Relaxed structures from a DFT study of Si on Cu's site at the 1/2⟨110⟩ edge dislocation in Cu (Fm-3m)

They can include metastable forms and reference structures, such as a clean host or a free molecule. Learned potentials proposed many of the starting structures, and made any amorphous part.

The defect in the dipole's cell (Cu743Si), relaxed in PBEsol with the first 504 atoms held:
744
Lattice="39.2928 0 0 0.0652 24.6673 2.1821 0 0 8.7284" pbc="T T T"
Cu 5.089 1.185 0.643
Cu 7.713 1.241 0.63
Cu 12.999 1.242 0.629
Cu 15.63 1.194 0.639
Cu 10.354 1.254 0.627
Cu 18.799 7.198 0.646
Cu 26.096 0.787 0.714
Cu 28.706 0.751 0.716
Cu 23.487 0.863 0.704
Cu 20.872 0.974 0.684
Cu 2.47 1.083 0.664
Cu 18.251 1.096 0.66
Cu 4.413 7.314 0.707
Cu 16.393 7.328 0.745
Cu 6.801 7.376 0.841
Cu 14.007 7.36 0.882
Cu 9.194 7.347 0.952
Cu 11.606 7.337 0.968
Cu 11.69 3.262 1.247
Cu 1.09 3.043 1.344
Cu 19.637 3.057 1.338
Cu 3.714 3.163 1.313
Cu 6.355 3.248 1.277
Cu 14.358 3.248 1.267
Cu 17.007 3.177 1.303
Cu 9.016 3.266 1.251
Cu 25.071 9.005 1.345
Cu 27.552 8.967 1.328
Cu 27.433 2.8 1.384
Cu 30.016 2.782 1.385
Cu 32.599 2.797 1.386
Cu 35.184 2.846 1.381
Cu 22.25 2.94 1.364
Cu 24.846 2.852 1.379
Cu 37.776 2.931 1.367
Cu 22.6 9.085 1.366
Cu 20.147 9.207 1.397
Cu 3.089 9.328 1.43
Cu 17.708 9.346 1.448
Cu 22.742 15.31 1.433
Cu 5.526 9.432 1.498
Cu 15.269 9.433 1.52
Cu 20.303 15.45 1.482
Cu 15.375 15.643 1.532
Cu 17.848 15.568 1.511
Cu 7.921 15.679 1.546
Cu 12.893 15.679 1.548
Cu 10.399 9.442 1.607
Cu 12.832 9.444 1.587
Cu 7.966 9.455 1.571
Cu 10.407 15.689 1.554
Cu 10.356 5.27 1.825
Cu 13.034 5.269 1.841
Cu 4.961 5.233 1.935
Cu 15.742 5.24 1.909
Cu 7.671 5.276 1.856
Cu 21.044 5.02 2.031
Cu 38.989 5.01 2.039
Cu 2.3 5.124 2.001
Cu 18.425 5.138 1.986
Cu 28.745 4.833 2.072
Cu 31.298 4.831 2.073
Cu 23.625 4.925 2.056
Cu 26.189 4.862 2.068
Cu 33.853 4.858 2.071
Cu 36.414 4.918 2.061
Cu 23.883 11.112 2.106
Cu 26.346 11.054 2.075
Cu 21.429 11.22 2.137
Cu 24.061 17.325 2.143
Cu 18.982 11.357 2.171
Cu 4.266 11.46 2.203
Cu 6.72 11.522 2.248
Cu 16.533 11.468 2.212
Cu 21.652 17.459 2.234
Cu 24.803 23.457 2.235
Cu 22.181 23.559 2.213
Cu 19.561 23.681 2.189
Cu 3.9 23.779 2.171
Cu 16.947 23.789 2.17
Cu 6.506 23.856 2.16
Cu 9.114 23.892 2.158
Cu 11.727 23.894 2.159
Cu 14.338 23.862 2.16
Cu 9.175 11.532 2.286
Cu 11.625 11.528 2.291
Cu 14.078 11.518 2.26
Cu 19.193 17.585 2.266
Cu 6.636 17.729 2.274
Cu 14.188 17.732 2.275
Cu 16.699 17.677 2.273
Cu 9.154 17.755 2.276
Cu 11.671 17.755 2.277
Cu 3.779 1.138 2.835
Cu 6.399 1.22 2.817
Cu 14.316 1.224 2.814
Cu 16.941 1.15 2.831
Cu 9.031 1.251 2.81
Cu 11.678 1.251 2.809
Cu 24.998 6.94 2.784
Cu 27.512 6.899 2.781
Cu 30.03 6.886 2.78
Cu 32.547 6.896 2.782
Cu 35.064 6.934 2.784
Cu 22.495 7.017 2.787
Cu 37.572 7.008 2.784
Cu 0.765 7.115 2.794
Cu 20.02 7.13 2.805
Cu 3.209 7.248 2.841
Cu 25.143 13.148 2.826
Cu 24.791 0.82 2.893
Cu 27.4 0.765 2.898
Cu 22.18 0.915 2.877
Cu 1.16 1.023 2.858
Cu 19.562 1.036 2.854
Cu 17.591 7.269 2.869
Cu 22.69 13.235 2.871
Cu 20.244 13.369 2.907
Cu 17.794 13.494 2.938
Cu 5.608 7.36 2.953
Cu 15.2 7.36 2.996
Cu 5.47 13.57 2.965
Cu 7.936 13.607 2.993
Cu 10.403 13.612 3.007
Cu 12.869 13.604 2.997
Cu 15.334 13.572 2.97
Cu 20.692 19.578 3.042
Cu 18.099 19.684 3.009
Cu 7.864 19.8 2.985
Cu 10.417 19.815 2.985
Cu 12.971 19.803 2.987
Cu 15.529 19.76 2.993
Cu 12.81 7.347 3.118
Cu 7.995 7.365 3.088
Cu 23.334 19.458 3.099
Cu 10.399 7.336 3.155
Cu 7.683 3.263 3.444
Cu 10.353 3.264 3.428
Cu 13.026 3.259 3.437
Cu 20.946 2.996 3.534
Cu 39.077 2.984 3.539
Cu 2.4 3.104 3.512
Cu 18.324 3.12 3.504
Cu 5.032 3.214 3.477
Cu 15.685 3.222 3.467
Cu 23.833 9.04 3.537
Cu 26.311 8.982 3.518
Cu 28.795 8.958 3.506
Cu 26.14 2.821 3.565
Cu 28.725 2.787 3.567
Cu 31.308 2.786 3.568
Cu 33.891 2.817 3.567
Cu 23.549 2.892 3.555
Cu 36.479 2.884 3.558
Cu 21.371 9.142 3.562
Cu 1.87 9.259 3.587
Cu 18.926 9.278 3.602
Cu 4.307 9.389 3.643
Cu 23.96 15.253 3.582
Cu 21.523 15.38 3.643
Cu 14.05 9.445 3.74
Cu 16.489 9.4 3.664
Cu 6.747 9.452 3.719
Cu 19.077 15.513 3.68
Cu 16.613 15.611 3.704
Cu 6.678 15.664 3.721
Cu 9.164 15.687 3.733
Cu 11.65 15.686 3.735
Cu 14.135 15.665 3.723
Cu 22.108 21.536 3.732
Cu 19.487 21.659 3.703
Cu 6.545 21.821 3.673
Cu 14.296 21.827 3.674
Cu 16.885 21.76 3.683
Cu 9.128 21.856 3.671
Cu 11.711 21.858 3.672
Cu 9.183 9.448 3.778
Cu 11.615 9.441 3.786
Cu 24.745 21.429 3.769
Cu 9.018 5.274 4.016
Cu 11.693 5.269 4.009
Cu 17.093 5.196 4.133
Cu 6.315 5.265 4.074
Cu 14.385 5.262 4.051
Cu 24.909 4.889 4.246
Cu 35.132 4.884 4.25
Cu 22.338 4.968 4.228
Cu 37.699 4.961 4.234
Cu 0.993 5.065 4.204
Cu 19.741 5.077 4.194
Cu 3.622 5.183 4.154
Cu 27.468 4.844 4.253
Cu 30.021 4.828 4.255
Cu 32.575 4.841 4.255
Cu 25.114 11.077 4.273
Cu 22.654 11.16 4.304
Cu 20.205 11.288 4.336
Cu 5.203 23.822 4.347
Cu 15.642 23.831 4.346
Cu 7.809 23.879 4.34
Cu 10.42 23.897 4.341
Cu 13.033 23.882 4.341
Cu 17.758 11.419 4.373
Cu 5.492 11.499 4.407
Cu 15.305 11.501 4.418
Cu 22.862 17.388 4.38
Cu 20.428 17.526 4.438
Cu 26.115 23.425 4.424
Cu 23.492 23.503 4.407
Cu 20.87 23.62 4.383
Cu 18.253 23.739 4.361
Cu 7.948 11.531 4.452
Cu 10.4 11.53 4.475
Cu 12.851 11.526 4.461
Cu 17.949 17.636 4.453
Cu 7.895 17.745 4.457
Cu 12.93 17.747 4.459
Cu 15.445 17.709 4.456
Cu 10.413 17.758 4.459
Cu 20.872 0.974 5.048
Cu 2.47 1.083 5.029
Cu 18.251 1.096 5.024
Cu 5.089 1.185 5.007
Cu 7.713 1.241 4.994
Cu 12.999 1.242 4.993
Cu 15.63 1.194 5.003
Cu 10.354 1.254 4.991
Cu 26.254 6.915 4.964
Cu 28.771 6.889 4.962
Cu 31.288 6.888 4.963
Cu 33.806 6.911 4.966
Cu 23.744 6.974 4.967
Cu 36.32 6.966 4.966
Cu 21.253 7.069 4.975
Cu 38.819 7.058 4.969
Cu 1.993 7.179 4.992
Cu 18.799 7.198 5.011
Cu 23.916 13.183 5.031
Cu 26.096 0.787 5.079
Cu 28.706 0.751 5.08
Cu 23.487 0.863 5.068
Cu 4.413 7.314 5.071
Cu 16.393 7.328 5.109
Cu 21.467 13.3 5.072
Cu 19.02 13.436 5.105
Cu 16.565 13.54 5.136
Cu 6.801 7.376 5.206
Cu 14.007 7.36 5.246
Cu 6.703 13.594 5.162
Cu 9.17 13.612 5.185
Cu 11.636 13.61 5.187
Cu 14.101 13.593 5.167
Cu 22.005 19.517 5.248
Cu 19.391 19.634 5.205
Cu 16.812 19.727 5.182
Cu 6.586 19.781 5.169
Cu 9.141 19.811 5.166
Cu 11.694 19.812 5.167
Cu 14.249 19.785 5.171
Cu 9.194 7.347 5.316
Cu 11.606 7.337 5.332
Cu 24.681 19.411 5.322
Cu 6.355 3.248 5.641
Cu 14.358 3.248 5.632
Cu 9.016 3.266 5.615
Cu 11.69 3.262 5.612
Cu 27.433 2.8 5.749
Cu 35.184 2.846 5.746
Cu 22.25 2.94 5.728
Cu 24.846 2.852 5.743
Cu 37.776 2.931 5.731
Cu 1.09 3.043 5.708
Cu 19.637 3.057 5.702
Cu 3.714 3.163 5.677
Cu 17.007 3.177 5.668
Cu 25.071 9.005 5.709
Cu 27.552 8.967 5.693
Cu 22.6 9.085 5.73
Cu 30.016 2.782 5.75
Cu 32.599 2.797 5.75
Cu 20.147 9.207 5.761
Cu 3.089 9.328 5.794
Cu 17.708 9.346 5.812
Cu 22.742 15.31 5.798
Cu 20.303 15.45 5.846
Cu 5.526 9.432 5.862
Cu 15.269 9.433 5.884
Cu 7.966 9.455 5.936
Cu 15.375 15.643 5.896
Cu 17.848 15.568 5.875
Cu 7.921 15.679 5.91
Cu 10.407 15.689 5.918
Cu 12.893 15.679 5.912
Cu 23.424 21.477 5.933
Cu 20.795 21.598 5.898
Cu 18.184 21.713 5.874
Cu 5.251 21.791 5.859
Cu 7.837 21.843 5.854
Cu 13.003 21.847 5.855
Cu 15.589 21.798 5.86
Cu 10.42 21.861 5.854
Cu 10.399 9.442 5.971
Cu 12.832 9.444 5.951
Cu 7.671 5.276 6.22
Cu 10.356 5.27 6.189
Cu 13.034 5.268 6.205
Cu 18.425 5.138 6.35
Cu 4.961 5.233 6.299
Cu 15.742 5.24 6.273
Cu 28.745 4.833 6.436
Cu 31.298 4.831 6.437
Cu 23.625 4.925 6.421
Cu 26.189 4.862 6.432
Cu 33.853 4.858 6.435
Cu 36.414 4.918 6.425
Cu 21.044 5.02 6.395
Cu 38.989 5.01 6.403
Cu 2.3 5.124 6.365
Cu 26.346 11.054 6.439
Cu 23.883 11.112 6.471
Cu 21.429 11.22 6.501
Cu 18.982 11.357 6.535
Cu 24.061 17.325 6.507
Cu 3.9 23.779 6.536
Cu 16.947 23.789 6.534
Cu 6.506 23.856 6.524
Cu 9.114 23.892 6.523
Cu 11.727 23.894 6.523
Cu 14.338 23.862 6.525
Cu 4.266 11.46 6.567
Cu 6.72 11.522 6.612
Cu 9.175 11.532 6.65
Cu 14.078 11.518 6.624
Cu 16.533 11.468 6.577
Cu 21.652 17.459 6.599
Cu 19.193 17.585 6.631
Cu 6.636 17.729 6.638
Cu 14.188 17.732 6.639
Cu 16.699 17.677 6.637
Cu 9.154 17.755 6.641
Cu 11.671 17.755 6.642
Cu 24.803 23.457 6.599
Cu 22.181 23.559 6.577
Cu 19.561 23.681 6.553
Cu 11.625 11.528 6.655
Cu 24.998 6.94 7.148
Cu 27.512 6.899 7.145
Cu 30.03 6.886 7.144
Cu 32.547 6.896 7.146
Cu 35.064 6.934 7.148
Cu 37.572 7.008 7.148
Cu 22.18 0.915 7.241
Cu 1.16 1.023 7.222
Cu 19.562 1.036 7.218
Cu 3.779 1.138 7.199
Cu 6.399 1.22 7.181
Cu 14.316 1.224 7.178
Cu 16.941 1.15 7.195
Cu 9.031 1.251 7.173
Cu 11.678 1.251 7.173
Cu 22.495 7.017 7.151
Cu 0.765 7.115 7.157
Cu 20.02 7.13 7.168
Cu 3.209 7.248 7.204
Cu 17.591 7.269 7.233
Cu 25.143 13.148 7.19
Cu 22.69 13.235 7.235
Cu 24.791 0.82 7.256
Cu 27.4 0.765 7.262
Cu 5.608 7.36 7.316
Cu 20.244 13.369 7.271
Cu 17.794 13.494 7.303
Cu 5.47 13.57 7.33
Cu 15.334 13.572 7.334
Cu 7.864 19.8 7.349
Cu 10.417 19.815 7.349
Cu 15.2 7.36 7.36
Cu 7.936 13.607 7.357
Cu 10.403 13.612 7.371
Cu 12.869 13.604 7.362
Cu 20.692 19.578 7.406
Cu 18.099 19.684 7.374
Cu 12.971 19.803 7.351
Cu 15.529 19.76 7.357
Cu 10.399 7.336 7.519
Cu 12.809 7.347 7.482
Cu 7.995 7.365 7.452
Cu 23.334 19.458 7.463
Cu 5.032 3.214 7.841
Cu 15.685 3.222 7.83
Cu 7.683 3.263 7.808
Cu 10.353 3.264 7.792
Cu 13.026 3.259 7.801
Cu 26.14 2.821 7.929
Cu 28.725 2.787 7.931
Cu 31.308 2.786 7.932
Cu 33.891 2.817 7.931
Cu 23.549 2.892 7.919
Cu 36.479 2.884 7.921
Cu 20.946 2.996 7.898
Cu 39.077 2.984 7.902
Cu 2.4 3.104 7.875
Cu 18.324 3.12 7.868
Cu 23.833 9.04 7.901
Cu 26.311 8.982 7.882
Cu 28.795 8.958 7.869
Cu 21.371 9.142 7.926
Cu 23.96 15.253 7.947
Cu 1.87 9.259 7.951
Cu 18.926 9.278 7.965
Cu 4.307 9.389 8.007
Cu 16.489 9.4 8.028
Cu 21.523 15.379 8.007
Cu 19.077 15.513 8.045
Cu 6.545 21.821 8.037
Cu 14.296 21.827 8.038
Cu 16.885 21.76 8.048
Cu 9.128 21.856 8.036
Cu 11.711 21.858 8.036
Cu 9.183 9.448 8.142
Cu 14.05 9.445 8.104
Cu 6.747 9.452 8.083
Cu 16.613 15.611 8.069
Cu 6.678 15.664 8.086
Cu 9.164 15.687 8.098
Cu 11.65 15.686 8.099
Cu 14.135 15.665 8.088
Cu 24.745 21.429 8.134
Cu 22.108 21.536 8.097
Cu 19.487 21.659 8.067
Cu 11.615 9.441 8.15
Cu 6.315 5.265 8.438
Cu 9.018 5.274 8.38
Cu 11.693 5.269 8.373
Cu 14.385 5.262 8.414
Cu 3.622 5.183 8.518
Cu 17.093 5.196 8.497
Cu 27.468 4.844 8.616
Cu 30.021 4.828 8.618
Cu 32.575 4.841 8.619
Cu 24.909 4.889 8.609
Cu 35.132 4.884 8.613
Cu 22.338 4.968 8.592
Cu 37.699 4.961 8.597
Cu 0.993 5.065 8.568
Cu 19.741 5.077 8.558
Cu 25.114 11.077 8.637
Cu 22.654 11.16 8.668
Cu 20.205 11.288 8.699
Cu 17.758 11.419 8.737
Cu 22.862 17.388 8.744
Cu 20.87 23.62 8.748
Cu 18.253 23.739 8.725
Cu 5.203 23.822 8.711
Cu 15.642 23.831 8.711
Cu 7.809 23.879 8.705
Cu 10.42 23.897 8.706
Cu 13.033 23.882 8.706
Cu 5.492 11.499 8.771
Cu 7.948 11.531 8.816
Cu 10.4 11.53 8.839
Cu 12.851 11.526 8.825
Cu 15.305 11.501 8.782
Cu 20.428 17.526 8.803
Cu 17.949 17.636 8.818
Cu 7.895 17.745 8.822
Cu 12.93 17.747 8.823
Cu 15.445 17.709 8.821
Cu 10.413 17.758 8.824
Cu 26.115 23.425 8.789
Cu 23.492 23.503 8.771
Cu 26.254 6.915 9.328
Cu 28.771 6.889 9.326
Cu 31.288 6.888 9.327
Cu 33.806 6.911 9.329
Cu 23.744 6.974 9.331
Cu 36.32 6.966 9.33
Cu 21.253 7.069 9.338
Cu 38.819 7.058 9.332
Cu 1.993 7.179 9.356
Cu 23.916 13.183 9.396
Cu 21.467 13.3 9.436
Cu 19.02 13.436 9.47
Cu 16.565 13.54 9.501
Cu 6.703 13.594 9.527
Cu 9.17 13.612 9.549
Cu 14.101 13.593 9.532
Cu 16.812 19.727 9.546
Cu 6.586 19.781 9.534
Cu 9.141 19.811 9.531
Cu 11.694 19.812 9.532
Cu 14.249 19.785 9.536
Cu 11.636 13.61 9.552
Cu 22.005 19.517 9.613
Cu 19.391 19.634 9.57
Cu 24.681 19.411 9.687
Cu 18.184 21.713 10.239
Cu 5.251 21.791 10.224
Cu 7.837 21.843 10.218
Cu 13.003 21.847 10.22
Cu 15.589 21.798 10.224
Cu 10.42 21.861 10.219
Cu 23.424 21.477 10.297
Cu 20.795 21.598 10.263
Cu 31.321 0.75 0.716
Cu 33.928 0.781 0.717
Cu 36.532 0.854 0.705
Cu 39.142 0.961 0.686
Cu 30.038 8.955 1.322
Cu 32.525 8.962 1.329
Cu 35.008 8.996 1.343
Cu 37.483 9.074 1.36
Cu 0.648 9.191 1.385
Cu 25.18 15.216 1.362
Cu 34.924 15.204 1.368
Cu 37.377 15.289 1.446
Cu 0.514 15.441 1.486
Cu 2.966 15.56 1.513
Cu 5.438 15.641 1.531
Cu 28.848 17.306 1.914
Cu 31.261 17.304 1.915
Cu 26.448 17.281 2.008
Cu 33.671 17.283 1.99
Cu 28.812 11.034 2.053
Cu 31.278 11.032 2.054
Cu 33.745 11.046 2.075
Cu 36.209 11.101 2.103
Cu 38.664 11.205 2.131
Cu 1.818 11.342 2.164
Cu 36.053 17.305 2.158
Cu 38.461 17.451 2.246
Cu 27.43 23.406 2.247
Cu 32.72 23.399 2.246
Cu 35.342 23.448 2.233
Cu 37.957 23.544 2.211
Cu 1.287 23.67 2.191
Cu 1.63 17.576 2.272
Cu 4.125 17.67 2.274
Cu 30.072 23.396 2.251
Cu 27.598 13.119 2.781
Cu 30.049 13.114 2.762
Cu 32.501 13.112 2.785
Cu 34.956 13.139 2.828
Cu 30.013 0.748 2.898
Cu 32.625 0.76 2.9
Cu 35.23 0.812 2.895
Cu 37.837 0.905 2.879
Cu 37.409 13.219 2.873
Cu 0.561 13.357 2.905
Cu 3.011 13.484 2.937
Cu 0.15 19.568 3.043
Cu 2.738 19.675 3.009
Cu 5.307 19.754 2.992
Cu 36.8 19.446 3.09
Cu 26.037 19.384 3.182
Cu 28.729 19.375 3.229
Cu 31.395 19.374 3.236
Cu 34.085 19.381 3.191
Cu 31.281 8.955 3.506
Cu 33.767 8.975 3.517
Cu 36.247 9.03 3.533
Cu 26.4 15.2 3.507
Cu 28.835 15.203 3.454
Cu 31.265 15.198 3.46
Cu 33.704 15.194 3.509
Cu 38.714 9.127 3.553
Cu 36.147 15.24 3.588
Cu 38.584 15.371 3.65
Cu 1.735 15.504 3.682
Cu 4.199 15.606 3.705
Cu 38.028 21.525 3.728
Cu 1.356 21.649 3.704
Cu 3.956 21.752 3.684
Cu 27.399 21.387 3.802
Cu 30.067 21.384 3.815
Cu 32.738 21.383 3.801
Cu 35.395 21.42 3.765
Cu 27.645 17.293 4.133
Cu 30.055 17.308 4.085
Cu 32.468 17.289 4.124
Cu 27.578 11.041 4.244
Cu 30.045 11.031 4.232
Cu 32.511 11.034 4.245
Cu 34.978 11.067 4.272
Cu 37.439 11.145 4.301
Cu 0.596 11.273 4.329
Cu 25.256 17.288 4.259
Cu 34.853 17.278 4.261
Cu 3.041 11.406 4.364
Cu 37.244 17.381 4.394
Cu 0.392 17.516 4.445
Cu 28.75 23.396 4.432
Cu 31.397 23.394 4.43
Cu 34.032 23.416 4.425
Cu 36.651 23.495 4.406
Cu 39.269 23.608 4.383
Cu 2.594 23.728 4.363
Cu 2.874 17.627 4.456
Cu 5.38 17.704 4.456
Cu 28.823 13.115 4.949
Cu 31.273 13.111 4.95
Cu 26.37 13.128 4.984
Cu 33.727 13.116 4.985
Cu 36.185 13.169 5.033
Cu 31.32 0.75 5.08
Cu 33.927 0.782 5.08
Cu 36.532 0.855 5.07
Cu 39.143 0.962 5.051
Cu 38.632 13.287 5.071
Cu 1.785 13.423 5.104
Cu 4.24 13.533 5.133
Cu 38.131 19.507 5.241
Cu 1.447 19.624 5.206
Cu 4.024 19.718 5.181
Cu 35.461 19.403 5.312
Cu 27.388 19.376 5.395
Cu 30.06 19.375 5.415
Cu 32.739 19.367 5.401
Cu 30.049 15.202 5.631
Cu 30.038 8.955 5.686
Cu 32.525 8.962 5.693
Cu 35.008 8.997 5.707
Cu 37.483 9.074 5.724
Cu 0.648 9.191 5.75
Cu 25.18 15.216 5.727
Cu 27.618 15.199 5.657
Cu 32.483 15.188 5.658
Cu 34.925 15.194 5.722
Cu 37.365 15.301 5.802
Cu 0.512 15.439 5.85
Cu 2.965 15.559 5.877
Cu 5.438 15.641 5.895
Cu 36.715 21.471 5.927
Cu 39.342 21.589 5.897
Cu 2.658 21.703 5.875
Cu 26.069 21.399 5.97
Cu 28.733 21.384 5.993
Cu 31.405 21.38 5.991
Cu 34.072 21.381 5.97
Cu 28.85 17.305 6.28
Cu 31.264 17.301 6.275
Cu 28.812 11.035 6.417
Cu 31.278 11.033 6.418
Cu 33.745 11.047 6.44
Cu 26.45 17.281 6.373
Cu 33.659 17.261 6.363
Cu 36.209 11.101 6.47
Cu 38.664 11.208 6.496
Cu 1.819 11.341 6.528
Cu 36.039 17.323 6.526
Cu 38.459 17.45 6.606
Cu 1.628 17.575 6.636
Cu 4.124 17.67 6.638
Cu 27.43 23.406 6.611
Cu 30.075 23.392 6.613
Cu 32.718 23.397 6.61
Cu 35.34 23.448 6.6
Cu 37.96 23.55 6.577
Cu 1.287 23.67 6.555
Cu 27.598 13.119 7.146
Cu 30.049 13.115 7.127
Cu 32.501 13.116 7.148
Cu 37.836 0.904 7.243
Cu 34.956 13.139 7.194
Cu 37.408 13.228 7.236
Cu 30.014 0.746 7.262
Cu 32.625 0.761 7.264
Cu 35.229 0.813 7.259
Cu 0.562 13.356 7.269
Cu 3.011 13.484 7.301
Cu 36.825 19.468 7.447
Cu 0.148 19.568 7.404
Cu 2.738 19.674 7.374
Cu 5.306 19.754 7.356
Cu 26.036 19.385 7.545
Cu 34.095 19.348 7.555
Cu 28.728 19.376 7.594
Cu 31.386 19.373 7.591
Cu 28.836 15.203 7.82
Cu 31.268 15.202 7.82
Cu 31.281 8.956 7.87
Cu 33.767 8.974 7.881
Cu 36.248 9.029 7.897
Cu 38.714 9.129 7.917
Cu 26.401 15.2 7.87
Cu 33.705 15.193 7.879
Cu 36.145 15.25 7.954
Cu 38.584 15.371 8.012
Cu 1.736 15.504 8.048
Cu 3.956 21.751 8.048
Cu 4.199 15.606 8.068
Cu 35.391 21.412 8.13
Cu 38.033 21.531 8.097
Cu 1.356 21.648 8.068
Cu 27.399 21.387 8.166
Cu 30.068 21.385 8.178
Cu 32.744 21.373 8.161
Cu 30.067 17.31 8.448
Cu 27.65 17.293 8.497
Cu 32.49 17.299 8.497
Cu 27.579 11.041 8.608
Cu 30.045 11.032 8.596
Cu 32.512 11.035 8.609
Cu 34.978 11.063 8.636
Cu 25.258 17.288 8.622
Si 34.858 17.26 8.624
Cu 37.438 11.148 8.664
Cu 0.596 11.272 8.693
Cu 3.041 11.406 8.729
Cu 39.271 23.61 8.749
Cu 2.594 23.727 8.727
Cu 37.228 17.389 8.754
Cu 0.383 17.517 8.81
Cu 2.87 17.627 8.82
Cu 5.379 17.704 8.82
Cu 28.75 23.397 8.795
Cu 31.4 23.391 8.794
Cu 34.031 23.417 8.788
Cu 36.648 23.492 8.77
Cu 26.371 13.128 9.348
Cu 28.824 13.117 9.313
Cu 31.274 13.113 9.314
Cu 33.728 13.117 9.35
Cu 36.183 13.172 9.396
Cu 38.633 13.284 9.434
Cu 1.785 13.424 9.467
Cu 4.239 13.534 9.497
Cu 4.024 19.718 9.545
Cu 38.137 19.509 9.611
Cu 1.448 19.624 9.569
Cu 35.443 19.369 9.675
Cu 27.388 19.375 9.759
Cu 30.061 19.377 9.783
Cu 32.708 19.39 9.773
Cu 27.617 15.199 10.021
Cu 30.049 15.204 9.995
Cu 32.475 15.186 10.032
Cu 2.658 21.704 10.239
Cu 26.069 21.399 10.334
Cu 34.074 21.385 10.329
Cu 36.707 21.456 10.288
Cu 39.343 21.589 10.264
Cu 28.732 21.385 10.357
Cu 31.397 21.391 10.359
